Relaxed crystal structures

Co2CuSnGe (Pmma), relaxed in r2SCAN+rVV10:
{"group": "Pmma", "cell": {"a": 4.968, "b": 4.12, "c": 6.721}, "sites": [["Co", "2a", 0, 0, 0], ["Co", "2e", 0.25, 0, 0.3608], ["Cu", "2d", 0, 0.5, 0.5], ["Sn", "2f", 0.25, 0.5, 0.133], ["Ge", "2e", 0.25, 0, 0.7022]]}

Co2CuSnGe (P-6m2), relaxed in r2SCAN+rVV10:
{"group": "P-6m2", "cell": {"a": 4.018, "c": 5.094}, "sites": [["Co", "2g", 0, 0, 0.249], ["Ge", "1c", "1/3", "2/3", 0], ["Cu", "1e", "2/3", "1/3", 0], ["Sn", "1f", "2/3", "1/3", 0.5]]}

Co2CuSnGe (Pmma), relaxed in PBEsol:
{"group": "Pmma", "cell": {"a": 4.956, "b": 4.122, "c": 6.691}, "sites": [["Co", "2a", 0, 0, 0], ["Co", "2e", 0.25, 0, 0.3588], ["Cu", "2d", 0, 0.5, 0.5], ["Sn", "2f", 0.25, 0.5, 0.1327], ["Ge", "2e", 0.25, 0, 0.7011]]}

Zr2CoCuSn2 (P3m1), relaxed in r2SCAN+rVV10:
{"group": "P3m1", "cell": {"a": 4.332, "c": 6.814}, "sites": [["Zr", "1a", 0, 0, 0], ["Zr", "1a", 0, 0, 0.4815], ["Co", "1b", "1/3", "2/3", 0.1404], ["Cu", "1c", "2/3", "1/3", 0.6491], ["Sn", "1b", "1/3", "2/3", 0.7527], ["Sn", "1c", "2/3", "1/3", 0.2438]]}

Zr2CoCuSn2 (I-42d), relaxed in r2SCAN+rVV10:
{"group": "I-42d", "cell": {"a": 6.132, "c": 12.228}, "sites": [["Co", "4a", 0, 0, 0], ["Cu", "4b", 0, 0, 0.5], ["Sn", "8d", 0.2492, 0.25, 0.125], ["Zr", "8d", 0.7633, 0.25, 0.125]]}
